Relaxed point defects in ThMg2 (Fd-3m)

Each is one defect in a periodic cell, named by the atoms that it adds and removes. Nearby atoms may have rearranged, and its site needn't be the most stable one. Unless it was free, the lattice is the bulk crystal's, which may come from another functional.

One interstitial H atom (HMg8Th4), relaxed in r2SCAN with the lattice free:
13
Lattice="4.3128 -4.3109 -0.0702 4.2662 4.2644 -0.0008 -0.0713 0.0697 8.6033" pbc="T T T"
Mg 2.203 -2.168 0.007
Mg 4.347 -0.032 -0.017
Th 1.097 1 1.058
H 3.38 -2.657 1.704
Mg 6.432 -0.04 2.141
Mg 4.261 2.118 2.163
Th 3.126 -1.052 3.24
Mg 2.103 2.155 4.326
Mg 4.247 4.274 4.343
Th 5.399 1.043 5.387
Mg 4.271 -2.131 6.431
Mg 2.123 0.027 6.469
Th 7.428 -1.068 7.461
